Relaxed structures from a DFT study of an adlayer of atomic Br on Mo/N-terminated β-Mo2N(001)

They can include metastable forms and reference structures, such as a clean host or a free molecule. Learned potentials proposed many of the starting structures, and made any amorphous part.

A slab (BrMo72N36), relaxed in rev-vdW-DF2 with the first 72 atoms held:
109
Lattice="12.0037 0 0 -3.0009 9.0027 0 0 0 25" pbc="T T F"
Mo 1.511 1.5 6
Mo 7.512 1.5 6
Mo -1.49 4.501 6
Mo 4.511 4.501 6
Mo 1.51 7.502 6
Mo 7.512 7.502 6
N 0.01 0 6.094
N 6.012 0 6.094
N 3.011 3.001 6.094
N 9.013 3.001 6.094
N 0.01 6.002 6.094
N 6.012 6.002 6.094
Mo 4.511 1.5 6.188
Mo 10.513 1.5 6.188
Mo 1.511 4.501 6.188
Mo 7.512 4.501 6.188
Mo -1.49 7.502 6.188
Mo 4.511 7.502 6.188
Mo 3.011 0 7.997
Mo 9.013 0 7.997
Mo 0.01 3.001 7.997
Mo 6.012 3.001 7.997
Mo 3.011 6.002 7.997
Mo 9.013 6.002 7.997
N 1.511 1.5 8.091
N 7.512 1.5 8.091
N -1.49 4.501 8.091
N 4.511 4.501 8.091
N 1.51 7.502 8.091
N 7.512 7.502 8.091
Mo 0.01 0 8.185
Mo 6.012 0 8.185
Mo 3.011 3.001 8.185
Mo 9.013 3.001 8.185
Mo 0.01 6.002 8.185
Mo 6.012 6.002 8.185
Mo 4.511 1.5 9.993
Mo 10.513 1.5 9.993
Mo 1.511 4.501 9.993
Mo 7.512 4.501 9.993
Mo -1.49 7.502 9.993
Mo 4.511 7.502 9.993
N 3.011 0 10.088
N 9.013 0 10.088
N 0.01 3.001 10.088
N 6.012 3.001 10.088
N 3.011 6.002 10.088
N 9.013 6.002 10.088
Mo 1.511 1.5 10.182
Mo 7.512 1.5 10.182
Mo -1.49 4.501 10.182
Mo 4.511 4.501 10.182
Mo 1.51 7.502 10.182
Mo 7.512 7.502 10.182
Mo 0.01 0 11.99
Mo 6.012 0 11.99
Mo 3.011 3.001 11.99
Mo 9.013 3.001 11.99
Mo 0.01 6.002 11.99
Mo 6.012 6.002 11.99
N 4.511 1.5 12.084
N 10.513 1.5 12.084
N 1.511 4.501 12.084
N 7.512 4.501 12.084
N -1.49 7.502 12.084
N 4.511 7.502 12.084
Mo 3.011 0 12.178
Mo 9.013 0 12.178
Mo 0.01 3.001 12.178
Mo 6.012 3.001 12.178
Mo 3.011 6.002 12.178
Mo 9.013 6.002 12.178
N 0.003 0.003 14.064
N 3.016 2.997 14.052
N 9.01 2.999 14.063
N 0.006 6.005 14.051
N 6.014 6.002 14.062
N 3.017 8.998 14.064
Mo 1.508 1.507 14.156
Mo 7.517 1.493 14.167
Mo -1.484 4.499 14.155
Mo 1.513 4.503 14.23
Mo 4.506 4.503 14.155
Mo 1.514 7.495 14.156
Mo 7.506 7.51 14.166
Mo 4.497 1.498 14.268
Mo 10.5 1.492 14.267
Mo 7.513 4.501 14.266
Mo -1.473 7.506 14.267
Mo 4.52 7.506 14.27
Mo 9.013 0 15.98
Mo 0.039 3.035 15.993
Mo 6.012 2.998 15.984
Mo 2.99 5.975 15.99
Mo 9.01 6.005 15.982
Mo 0.009 9 15.99
Mo 6.017 0.031 16.059
Mo 2.958 3.045 16.074
Mo 8.986 2.994 16.058
Mo 0.064 5.956 16.074
Mo 6.043 6.01 16.058
Mo 9.01 8.974 16.058
N 1.507 1.473 16.287
N 4.543 4.497 16.285
N 10.48 4.51 16.284
N 1.52 7.526 16.288
N 7.518 1.496 16.35
N 7.508 7.511 16.351
Br 1.466 4.462 18.062

A slab (BrMo72N36), relaxed in rev-vdW-DF2 with the first 72 atoms held:
109
Lattice="12.0037 0 0 -3.0009 9.0027 0 0 0 25" pbc="T T F"
Mo 1.511 1.5 6
Mo 7.512 1.5 6
Mo -1.49 4.501 6
Mo 4.511 4.501 6
Mo 1.51 7.502 6
Mo 7.512 7.502 6
N 0.01 0 6.094
N 6.012 0 6.094
N 3.011 3.001 6.094
N 9.013 3.001 6.094
N 0.01 6.002 6.094
N 6.012 6.002 6.094
Mo 4.511 1.5 6.188
Mo 10.513 1.5 6.188
Mo 1.511 4.501 6.188
Mo 7.512 4.501 6.188
Mo -1.49 7.502 6.188
Mo 4.511 7.502 6.188
Mo 3.011 0 7.997
Mo 9.013 0 7.997
Mo 0.01 3.001 7.997
Mo 6.012 3.001 7.997
Mo 3.011 6.002 7.997
Mo 9.013 6.002 7.997
N 1.511 1.5 8.091
N 7.512 1.5 8.091
N -1.49 4.501 8.091
N 4.511 4.501 8.091
N 1.51 7.502 8.091
N 7.512 7.502 8.091
Mo 0.01 0 8.185
Mo 6.012 0 8.185
Mo 3.011 3.001 8.185
Mo 9.013 3.001 8.185
Mo 0.01 6.002 8.185
Mo 6.012 6.002 8.185
Mo 4.511 1.5 9.993
Mo 10.513 1.5 9.993
Mo 1.511 4.501 9.993
Mo 7.512 4.501 9.993
Mo -1.49 7.502 9.993
Mo 4.511 7.502 9.993
N 3.011 0 10.088
N 9.013 0 10.088
N 0.01 3.001 10.088
N 6.012 3.001 10.088
N 3.011 6.002 10.088
N 9.013 6.002 10.088
Mo 1.511 1.5 10.182
Mo 7.512 1.5 10.182
Mo -1.49 4.501 10.182
Mo 4.511 4.501 10.182
Mo 1.51 7.502 10.182
Mo 7.512 7.502 10.182
Mo 0.01 0 11.99
Mo 6.012 0 11.99
Mo 3.011 3.001 11.99
Mo 9.013 3.001 11.99
Mo 0.01 6.002 11.99
Mo 6.012 6.002 11.99
N 4.511 1.5 12.084
N 10.513 1.5 12.084
N 1.511 4.501 12.084
N 7.512 4.501 12.084
N -1.49 7.502 12.084
N 4.511 7.502 12.084
Mo 3.011 0 12.178
Mo 9.013 0 12.178
Mo 0.01 3.001 12.178
Mo 6.012 3.001 12.178
Mo 3.011 6.002 12.178
Mo 9.013 6.002 12.178
N 0.005 0.004 14.052
N 6.014 0.002 14.062
N 3.018 2.997 14.064
N 9.006 3.006 14.064
N 0.015 5.998 14.051
N 6.01 6.001 14.062
Mo 1.514 1.494 14.155
Mo 7.507 1.508 14.167
Mo -1.493 4.508 14.157
Mo 4.518 4.493 14.166
Mo -1.491 7.502 14.23
Mo 1.504 7.505 14.154
Mo 7.518 7.5 14.156
Mo 4.523 1.507 14.269
Mo 10.529 1.504 14.267
Mo 1.494 4.498 14.266
Mo 7.502 4.496 14.27
Mo 4.512 7.503 14.266
Mo 9.012 0.004 15.982
Mo 0.011 3.002 15.989
Mo 6.012 3.002 15.981
Mo 3.012 5.998 15.981
Mo 9.038 6.032 15.991
Mo -0.016 8.972 15.991
Mo 6.04 0.007 16.058
Mo 3.013 3.03 16.058
Mo 9.009 2.971 16.058
Mo -0.045 6.046 16.074
Mo 5.981 5.995 16.059
Mo -2.94 8.957 16.074
N 1.515 1.526 16.287
N 7.508 1.507 16.35
N 4.515 4.494 16.349
N 10.506 4.476 16.289
N 1.543 7.495 16.283
N 7.48 7.507 16.286
Br -1.477 7.51 18.061

A slab (BrMo72N36), relaxed in rev-vdW-DF2 with the first 72 atoms held:
109
Lattice="12.0037 0 0 -3.0009 9.0027 0 0 0 25" pbc="T T F"
Mo 1.511 1.5 6
Mo 7.512 1.5 6
Mo -1.49 4.501 6
Mo 4.511 4.501 6
Mo 1.51 7.502 6
Mo 7.512 7.502 6
N 0.01 0 6.094
N 6.012 0 6.094
N 3.011 3.001 6.094
N 9.013 3.001 6.094
N 0.01 6.002 6.094
N 6.012 6.002 6.094
Mo 4.511 1.5 6.188
Mo 10.513 1.5 6.188
Mo 1.511 4.501 6.188
Mo 7.512 4.501 6.188
Mo -1.49 7.502 6.188
Mo 4.511 7.502 6.188
Mo 3.011 0 7.997
Mo 9.013 0 7.997
Mo 0.01 3.001 7.997
Mo 6.012 3.001 7.997
Mo 3.011 6.002 7.997
Mo 9.013 6.002 7.997
N 1.511 1.5 8.091
N 7.512 1.5 8.091
N -1.49 4.501 8.091
N 4.511 4.501 8.091
N 1.51 7.502 8.091
N 7.512 7.502 8.091
Mo 0.01 0 8.185
Mo 6.012 0 8.185
Mo 3.011 3.001 8.185
Mo 9.013 3.001 8.185
Mo 0.01 6.002 8.185
Mo 6.012 6.002 8.185
Mo 4.511 1.5 9.993
Mo 10.513 1.5 9.993
Mo 1.511 4.501 9.993
Mo 7.512 4.501 9.993
Mo -1.49 7.502 9.993
Mo 4.511 7.502 9.993
N 3.011 0 10.088
N 9.013 0 10.088
N 0.01 3.001 10.088
N 6.012 3.001 10.088
N 3.011 6.002 10.088
N 9.013 6.002 10.088
Mo 1.511 1.5 10.182
Mo 7.512 1.5 10.182
Mo -1.49 4.501 10.182
Mo 4.511 4.501 10.182
Mo 1.51 7.502 10.182
Mo 7.512 7.502 10.182
Mo 0.01 0 11.99
Mo 6.012 0 11.99
Mo 3.011 3.001 11.99
Mo 9.013 3.001 11.99
Mo 0.01 6.002 11.99
Mo 6.012 6.002 11.99
N 4.511 1.5 12.084
N 10.513 1.5 12.084
N 1.511 4.501 12.084
N 7.512 4.501 12.084
N -1.49 7.502 12.084
N 4.511 7.502 12.084
Mo 3.011 0 12.178
Mo 9.013 0 12.178
Mo 0.01 3.001 12.178
Mo 6.012 3.001 12.178
Mo 3.011 6.002 12.178
Mo 9.013 6.002 12.178
N 6.01 -0.001 14.062
N 3.013 3.003 14.062
N 9.008 3.005 14.051
N 0.017 5.998 14.064
N 6.005 6.007 14.063
N -2.986 9 14.052
Mo 1.505 1.502 14.156
Mo 7.519 1.498 14.156
Mo 10.513 1.5 14.23
Mo -1.488 4.495 14.155
Mo 4.506 4.51 14.166
Mo 1.516 7.494 14.167
Mo 7.509 7.509 14.156
Mo 4.511 1.501 14.266
Mo 1.521 4.506 14.269
Mo 7.528 4.505 14.267
Mo -1.507 7.499 14.267
Mo 4.499 7.496 14.269
Mo 9.04 0.032 15.993
Mo -0.014 2.973 15.99
Mo 6.01 3.006 15.982
Mo 3.011 6.002 15.981
Mo 9.014 6.002 15.989
Mo 0.011 9 15.982
Mo 11.961 0.044 16.074
Mo 3.04 3.008 16.059
Mo 9.063 2.953 16.074
Mo 0.012 6.032 16.058
Mo 6.008 5.971 16.058
Mo 2.981 8.995 16.059
N 1.541 1.495 16.285
N 7.477 1.505 16.285
N -1.486 4.524 16.287
N 1.513 7.495 16.35
N 7.506 7.475 16.287
N 4.506 4.508 16.35
Br 10.497 1.487 18.061

A slab (Br2Mo72N36), relaxed in rev-vdW-DF2 with the first 72 atoms held:
110
Lattice="12.0037 0 0 -3.0009 9.0027 0 0 0 25" pbc="T T F"
Mo 1.511 1.5 6
Mo 7.512 1.5 6
Mo -1.49 4.501 6
Mo 4.511 4.501 6
Mo 1.51 7.502 6
Mo 7.512 7.502 6
N 0.01 0 6.094
N 6.012 0 6.094
N 3.011 3.001 6.094
N 9.013 3.001 6.094
N 0.01 6.002 6.094
N 6.012 6.002 6.094
Mo 4.511 1.5 6.188
Mo 10.513 1.5 6.188
Mo 1.511 4.501 6.188
Mo 7.512 4.501 6.188
Mo -1.49 7.502 6.188
Mo 4.511 7.502 6.188
Mo 3.011 0 7.997
Mo 9.013 0 7.997
Mo 0.01 3.001 7.997
Mo 6.012 3.001 7.997
Mo 3.011 6.002 7.997
Mo 9.013 6.002 7.997
N 1.511 1.5 8.091
N 7.512 1.5 8.091
N -1.49 4.501 8.091
N 4.511 4.501 8.091
N 1.51 7.502 8.091
N 7.512 7.502 8.091
Mo 0.01 0 8.185
Mo 6.012 0 8.185
Mo 3.011 3.001 8.185
Mo 9.013 3.001 8.185
Mo 0.01 6.002 8.185
Mo 6.012 6.002 8.185
Mo 4.511 1.5 9.993
Mo 10.513 1.5 9.993
Mo 1.511 4.501 9.993
Mo 7.512 4.501 9.993
Mo -1.49 7.502 9.993
Mo 4.511 7.502 9.993
N 3.011 0 10.088
N 9.013 0 10.088
N 0.01 3.001 10.088
N 6.012 3.001 10.088
N 3.011 6.002 10.088
N 9.013 6.002 10.088
Mo 1.511 1.5 10.182
Mo 7.512 1.5 10.182
Mo -1.49 4.501 10.182
Mo 4.511 4.501 10.182
Mo 1.51 7.502 10.182
Mo 7.512 7.502 10.182
Mo 0.01 0 11.99
Mo 6.012 0 11.99
Mo 3.011 3.001 11.99
Mo 9.013 3.001 11.99
Mo 0.01 6.002 11.99
Mo 6.012 6.002 11.99
N 4.511 1.5 12.084
N 10.513 1.5 12.084
N 1.511 4.501 12.084
N 7.512 4.501 12.084
N -1.49 7.502 12.084
N 4.511 7.502 12.084
Mo 3.011 0 12.178
Mo 9.013 0 12.178
Mo 0.01 3.001 12.178
Mo 6.012 3.001 12.178
Mo 3.011 6.002 12.178
Mo 9.013 6.002 12.178
N 0.009 0 14.069
N 6.011 -0.001 14.069
N 3.014 2.997 14.051
N 9.016 2.997 14.051
Mo -1.489 4.498 14.135
Mo 4.512 4.498 14.135
N 0.006 6.005 14.051
N 6.008 6.005 14.052
Mo 1.512 1.505 14.166
Mo 7.514 1.505 14.166
Mo 1.511 4.502 14.23
Mo 7.513 4.502 14.23
Mo 1.504 7.499 14.167
Mo 7.506 7.499 14.167
Mo 4.483 1.49 14.27
Mo 10.484 1.49 14.27
Mo -1.47 7.506 14.274
Mo 4.532 7.506 14.274
Mo 3.012 0 15.986
Mo 9.014 0 15.986
Mo 0.044 3.038 15.992
Mo 6.045 3.038 15.992
Mo 2.994 5.981 15.982
Mo 8.995 5.981 15.982
Mo 0.006 0 16.058
Mo 6.007 0 16.058
Mo 2.918 3.023 16.073
Mo 8.919 3.023 16.073
Mo 0.102 5.973 16.074
Mo 6.104 5.973 16.074
N -1.498 4.503 16.227
N 4.504 4.503 16.227
N 1.501 1.459 16.318
N 7.502 1.459 16.318
N 1.519 7.534 16.323
N 7.521 7.534 16.323
Br 1.429 4.436 18.066
Br 7.431 4.437 18.066

A slab (Br2Mo72N36), relaxed in rev-vdW-DF2 with the first 72 atoms held:
110
Lattice="12.0037 0 0 -3.0009 9.0027 0 0 0 25" pbc="T T F"
Mo 1.511 1.5 6
Mo 7.512 1.5 6
Mo -1.49 4.501 6
Mo 4.511 4.501 6
Mo 1.51 7.502 6
Mo 7.512 7.502 6
N 0.01 0 6.094
N 6.012 0 6.094
N 3.011 3.001 6.094
N 9.013 3.001 6.094
N 0.01 6.002 6.094
N 6.012 6.002 6.094
Mo 4.511 1.5 6.188
Mo 10.513 1.5 6.188
Mo 1.511 4.501 6.188
Mo 7.512 4.501 6.188
Mo -1.49 7.502 6.188
Mo 4.511 7.502 6.188
Mo 3.011 0 7.997
Mo 9.013 0 7.997
Mo 0.01 3.001 7.997
Mo 6.012 3.001 7.997
Mo 3.011 6.002 7.997
Mo 9.013 6.002 7.997
N 1.511 1.5 8.091
N 7.512 1.5 8.091
N -1.49 4.501 8.091
N 4.511 4.501 8.091
N 1.51 7.502 8.091
N 7.512 7.502 8.091
Mo 0.01 0 8.185
Mo 6.012 0 8.185
Mo 3.011 3.001 8.185
Mo 9.013 3.001 8.185
Mo 0.01 6.002 8.185
Mo 6.012 6.002 8.185
Mo 4.511 1.5 9.993
Mo 10.513 1.5 9.993
Mo 1.511 4.501 9.993
Mo 7.512 4.501 9.993
Mo -1.49 7.502 9.993
Mo 4.511 7.502 9.993
N 3.011 0 10.088
N 9.013 0 10.088
N 0.01 3.001 10.088
N 6.012 3.001 10.088
N 3.011 6.002 10.088
N 9.013 6.002 10.088
Mo 1.511 1.5 10.182
Mo 7.512 1.5 10.182
Mo -1.49 4.501 10.182
Mo 4.511 4.501 10.182
Mo 1.51 7.502 10.182
Mo 7.512 7.502 10.182
Mo 0.01 0 11.99
Mo 6.012 0 11.99
Mo 3.011 3.001 11.99
Mo 9.013 3.001 11.99
Mo 0.01 6.002 11.99
Mo 6.012 6.002 11.99
N 4.511 1.5 12.084
N 10.513 1.5 12.084
N 1.511 4.501 12.084
N 7.512 4.501 12.084
N -1.49 7.502 12.084
N 4.511 7.502 12.084
Mo 3.011 0 12.178
Mo 9.013 0 12.178
Mo 0.01 3.001 12.178
Mo 6.012 3.001 12.178
Mo 3.011 6.002 12.178
Mo 9.013 6.002 12.178
Mo 1.509 1.503 14.136
Mo 7.511 1.503 14.136
N 3.007 3.005 14.05
N 9.009 3.005 14.051
N 0.011 6.002 14.068
N 6.013 6.002 14.068
N -2.986 8.999 14.052
N 3.015 8.999 14.052
Mo 4.511 1.5 14.23
Mo 10.513 1.5 14.23
Mo -1.494 4.498 14.165
Mo 4.508 4.497 14.165
Mo 1.515 7.506 14.167
Mo 7.517 7.506 14.167
Mo 1.538 4.51 14.272
Mo 7.54 4.51 14.272
Mo -1.513 7.497 14.273
Mo 4.489 7.497 14.273
Mo 3.034 0.026 15.985
Mo 9.035 0.025 15.985
Mo -0.022 2.967 15.99
Mo 5.98 2.967 15.99
Mo 3.011 6.003 15.986
Mo 9.012 6.002 15.986
Mo 5.92 0.026 16.074
Mo 11.921 0.026 16.073
Mo 3.102 2.976 16.072
Mo 9.104 2.976 16.073
Mo 0.011 6.003 16.058
Mo 6.013 6.003 16.058
N 1.513 1.499 16.228
N 7.515 1.499 16.228
N -1.482 4.54 16.318
N 4.52 4.54 16.318
N 1.501 7.468 16.323
N 7.503 7.468 16.323
Br 4.554 1.536 18.062
Br 10.555 1.538 18.064

A slab (Br2Mo72N36), relaxed in rev-vdW-DF2 with the first 72 atoms held:
110
Lattice="12.0037 0 0 -3.0009 9.0027 0 0 0 25" pbc="T T F"
Mo 1.511 1.5 6
Mo 7.512 1.5 6
Mo -1.49 4.501 6
Mo 4.511 4.501 6
Mo 1.51 7.502 6
Mo 7.512 7.502 6
N 0.01 0 6.094
N 6.012 0 6.094
N 3.011 3.001 6.094
N 9.013 3.001 6.094
N 0.01 6.002 6.094
N 6.012 6.002 6.094
Mo 4.511 1.5 6.188
Mo 10.513 1.5 6.188
Mo 1.511 4.501 6.188
Mo 7.512 4.501 6.188
Mo -1.49 7.502 6.188
Mo 4.511 7.502 6.188
Mo 3.011 0 7.997
Mo 9.013 0 7.997
Mo 0.01 3.001 7.997
Mo 6.012 3.001 7.997
Mo 3.011 6.002 7.997
Mo 9.013 6.002 7.997
N 1.511 1.5 8.091
N 7.512 1.5 8.091
N -1.49 4.501 8.091
N 4.511 4.501 8.091
N 1.51 7.502 8.091
N 7.512 7.502 8.091
Mo 0.01 0 8.185
Mo 6.012 0 8.185
Mo 3.011 3.001 8.185
Mo 9.013 3.001 8.185
Mo 0.01 6.002 8.185
Mo 6.012 6.002 8.185
Mo 4.511 1.5 9.993
Mo 10.513 1.5 9.993
Mo 1.511 4.501 9.993
Mo 7.512 4.501 9.993
Mo -1.49 7.502 9.993
Mo 4.511 7.502 9.993
N 3.011 0 10.088
N 9.013 0 10.088
N 0.01 3.001 10.088
N 6.012 3.001 10.088
N 3.011 6.002 10.088
N 9.013 6.002 10.088
Mo 1.511 1.5 10.182
Mo 7.512 1.5 10.182
Mo -1.49 4.501 10.182
Mo 4.511 4.501 10.182
Mo 1.51 7.502 10.182
Mo 7.512 7.502 10.182
Mo 0.01 0 11.99
Mo 6.012 0 11.99
Mo 3.011 3.001 11.99
Mo 9.013 3.001 11.99
Mo 0.01 6.002 11.99
Mo 6.012 6.002 11.99
N 4.511 1.5 12.084
N 10.513 1.5 12.084
N 1.511 4.501 12.084
N 7.512 4.501 12.084
N -1.49 7.502 12.084
N 4.511 7.502 12.084
Mo 3.011 0 12.178
Mo 9.013 0 12.178
Mo 0.01 3.001 12.178
Mo 6.012 3.001 12.178
Mo 3.011 6.002 12.178
Mo 9.013 6.002 12.178
N 0.01 0 14.066
N 6.011 0 14.072
N 3.014 2.999 14.052
N 9.016 2.998 14.051
Mo -1.491 4.502 14.124
Mo 4.511 4.501 14.144
N 0.005 6.006 14.051
N 6.007 6.005 14.052
Mo 1.515 1.502 14.163
Mo 7.518 1.507 14.17
Mo 1.51 4.501 14.231
Mo 7.511 4.501 14.23
Mo 1.504 7.497 14.17
Mo 7.507 7.502 14.163
Mo 4.492 1.5 14.274
Mo 10.483 1.489 14.27
Mo -1.46 7.515 14.271
Mo 4.53 7.503 14.275
Mo 9.011 0.002 15.986
Mo 0.044 3.036 15.987
Mo 6.026 3.021 15.983
Mo 2.996 5.981 15.984
Mo 8.978 5.966 15.987
Mo 0.011 9.001 15.986
Mo 0.011 0.001 16.055
Mo 6.013 0.001 16.061
Mo 2.922 3.031 16.074
Mo 8.919 3.026 16.073
Mo 0.106 5.98 16.074
Mo 6.103 5.976 16.074
N -1.489 4.503 16.209
N 4.513 4.503 16.244
N 1.508 1.462 16.314
N 7.498 1.47 16.326
N 1.526 7.536 16.326
N 7.517 7.543 16.315
Br 1.401 4.429 18.066
Br 7.634 4.583 18.067

A slab (Br2Mo72N36), relaxed in rev-vdW-DF2 with the first 72 atoms held:
110
Lattice="12.0037 0 0 -3.0009 9.0027 0 0 0 25" pbc="T T F"
Mo 1.511 1.5 6
Mo 7.512 1.5 6
Mo -1.49 4.501 6
Mo 4.511 4.501 6
Mo 1.51 7.502 6
Mo 7.512 7.502 6
N 0.01 0 6.094
N 6.012 0 6.094
N 3.011 3.001 6.094
N 9.013 3.001 6.094
N 0.01 6.002 6.094
N 6.012 6.002 6.094
Mo 4.511 1.5 6.188
Mo 10.513 1.5 6.188
Mo 1.511 4.501 6.188
Mo 7.512 4.501 6.188
Mo -1.49 7.502 6.188
Mo 4.511 7.502 6.188
Mo 3.011 0 7.997
Mo 9.013 0 7.997
Mo 0.01 3.001 7.997
Mo 6.012 3.001 7.997
Mo 3.011 6.002 7.997
Mo 9.013 6.002 7.997
N 1.511 1.5 8.091
N 7.512 1.5 8.091
N -1.49 4.501 8.091
N 4.511 4.501 8.091
N 1.51 7.502 8.091
N 7.512 7.502 8.091
Mo 0.01 0 8.185
Mo 6.012 0 8.185
Mo 3.011 3.001 8.185
Mo 9.013 3.001 8.185
Mo 0.01 6.002 8.185
Mo 6.012 6.002 8.185
Mo 4.511 1.5 9.993
Mo 10.513 1.5 9.993
Mo 1.511 4.501 9.993
Mo 7.512 4.501 9.993
Mo -1.49 7.502 9.993
Mo 4.511 7.502 9.993
N 3.011 0 10.088
N 9.013 0 10.088
N 0.01 3.001 10.088
N 6.012 3.001 10.088
N 3.011 6.002 10.088
N 9.013 6.002 10.088
Mo 1.511 1.5 10.182
Mo 7.512 1.5 10.182
Mo -1.49 4.501 10.182
Mo 4.511 4.501 10.182
Mo 1.51 7.502 10.182
Mo 7.512 7.502 10.182
Mo 0.01 0 11.99
Mo 6.012 0 11.99
Mo 3.011 3.001 11.99
Mo 9.013 3.001 11.99
Mo 0.01 6.002 11.99
Mo 6.012 6.002 11.99
N 4.511 1.5 12.084
N 10.513 1.5 12.084
N 1.511 4.501 12.084
N 7.512 4.501 12.084
N -1.49 7.502 12.084
N 4.511 7.502 12.084
Mo 3.011 0 12.178
Mo 9.013 0 12.178
Mo 0.01 3.001 12.178
Mo 6.012 3.001 12.178
Mo 3.011 6.002 12.178
Mo 9.013 6.002 12.178
N 0.012 -0.001 14.056
Mo 1.513 1.508 14.134
N 3.015 2.997 14.055
N 9.007 3.003 14.053
Mo -1.486 4.504 14.136
N 0.009 5.999 14.059
N 6.007 6.006 14.064
N 3.014 8.997 14.064
Mo 7.529 1.496 14.164
Mo 10.513 1.502 14.238
Mo 1.528 4.518 14.233
Mo 4.494 4.509 14.163
Mo 1.518 7.483 14.165
Mo 7.513 7.516 14.166
Mo 4.494 1.499 14.268
Mo 7.526 4.504 14.264
Mo -1.492 7.5 14.271
Mo 4.531 7.522 14.264
Mo 3 0.002 15.987
Mo 9.013 0.002 15.98
Mo -0.042 2.953 15.974
Mo 6.011 2.993 15.983
Mo 2.978 5.967 15.999
Mo 9.01 5.992 15.991
Mo 5.988 0.038 16.054
Mo 11.965 0.014 16.073
Mo 9.036 2.952 16.073
Mo 2.995 3.086 16.079
Mo 0.092 6.003 16.08
Mo 6.051 5.986 16.055
N 1.538 1.493 16.242
N -1.497 4.54 16.244
N 7.5 1.499 16.315
N 4.564 4.51 16.302
N 1.528 7.549 16.308
N 7.507 7.495 16.319
Br 10.659 1.671 18.072
Br 1.773 4.74 18.095

A slab (Br4Mo72N36), relaxed in rev-vdW-DF2 with the first 72 atoms held:
112
Lattice="12.0037 0 0 -3.0009 9.0027 0 0 0 25" pbc="T T F"
Mo 1.511 1.5 6
Mo 7.512 1.5 6
Mo -1.49 4.501 6
Mo 4.511 4.501 6
Mo 1.51 7.502 6
Mo 7.512 7.502 6
N 0.01 0 6.094
N 6.012 0 6.094
N 3.011 3.001 6.094
N 9.013 3.001 6.094
N 0.01 6.002 6.094
N 6.012 6.002 6.094
Mo 4.511 1.5 6.188
Mo 10.513 1.5 6.188
Mo 1.511 4.501 6.188
Mo 7.512 4.501 6.188
Mo -1.49 7.502 6.188
Mo 4.511 7.502 6.188
Mo 3.011 0 7.997
Mo 9.013 0 7.997
Mo 0.01 3.001 7.997
Mo 6.012 3.001 7.997
Mo 3.011 6.002 7.997
Mo 9.013 6.002 7.997
N 1.511 1.5 8.091
N 7.512 1.5 8.091
N -1.49 4.501 8.091
N 4.511 4.501 8.091
N 1.51 7.502 8.091
N 7.512 7.502 8.091
Mo 0.01 0 8.185
Mo 6.012 0 8.185
Mo 3.011 3.001 8.185
Mo 9.013 3.001 8.185
Mo 0.01 6.002 8.185
Mo 6.012 6.002 8.185
Mo 4.511 1.5 9.993
Mo 10.513 1.5 9.993
Mo 1.511 4.501 9.993
Mo 7.512 4.501 9.993
Mo -1.49 7.502 9.993
Mo 4.511 7.502 9.993
N 3.011 0 10.088
N 9.013 0 10.088
N 0.01 3.001 10.088
N 6.012 3.001 10.088
N 3.011 6.002 10.088
N 9.013 6.002 10.088
Mo 1.511 1.5 10.182
Mo 7.512 1.5 10.182
Mo -1.49 4.501 10.182
Mo 4.511 4.501 10.182
Mo 1.51 7.502 10.182
Mo 7.512 7.502 10.182
Mo 0.01 0 11.99
Mo 6.012 0 11.99
Mo 3.011 3.001 11.99
Mo 9.013 3.001 11.99
Mo 0.01 6.002 11.99
Mo 6.012 6.002 11.99
N 4.511 1.5 12.084
N 10.513 1.5 12.084
N 1.511 4.501 12.084
N 7.512 4.501 12.084
N -1.49 7.502 12.084
N 4.511 7.502 12.084
Mo 3.011 0 12.178
Mo 9.013 0 12.178
Mo 0.01 3.001 12.178
Mo 6.012 3.001 12.178
Mo 3.011 6.002 12.178
Mo 9.013 6.002 12.178
N 3.013 2.988 14.041
N 9.014 2.989 14.041
Mo -1.488 4.49 14.093
Mo 4.514 4.49 14.093
N -0.005 5.995 14.074
N 5.997 5.995 14.073
N 2.998 8.995 14.071
N 9 8.996 14.071
Mo 1.544 1.506 14.167
Mo 7.546 1.506 14.168
Mo 1.492 4.516 14.24
Mo 7.494 4.516 14.24
Mo -1.466 7.532 14.242
Mo 1.486 7.502 14.189
Mo 4.536 7.532 14.242
Mo 7.488 7.502 14.189
Mo 4.544 1.529 14.269
Mo 10.545 1.529 14.269
Mo -0.006 3.012 15.966
Mo 5.996 3.012 15.966
Mo 2.963 5.923 15.959
Mo 8.964 5.923 15.96
Mo -0.026 8.968 16.006
Mo 5.976 8.969 16.006
Mo 0.079 0.037 16.066
Mo 6.08 0.037 16.066
Mo 2.939 3.076 16.07
Mo 8.941 3.075 16.07
Mo 0.069 6.154 16.114
Mo 6.069 6.154 16.114
N -1.423 4.522 16.186
N 4.579 4.522 16.186
N 1.536 1.533 16.303
N 7.538 1.533 16.303
N 1.619 7.577 16.307
N 7.621 7.577 16.306
Br 1.909 4.561 18.1
Br 7.914 4.56 18.101
Br -0.986 7.653 18.153
Br 5.017 7.652 18.153
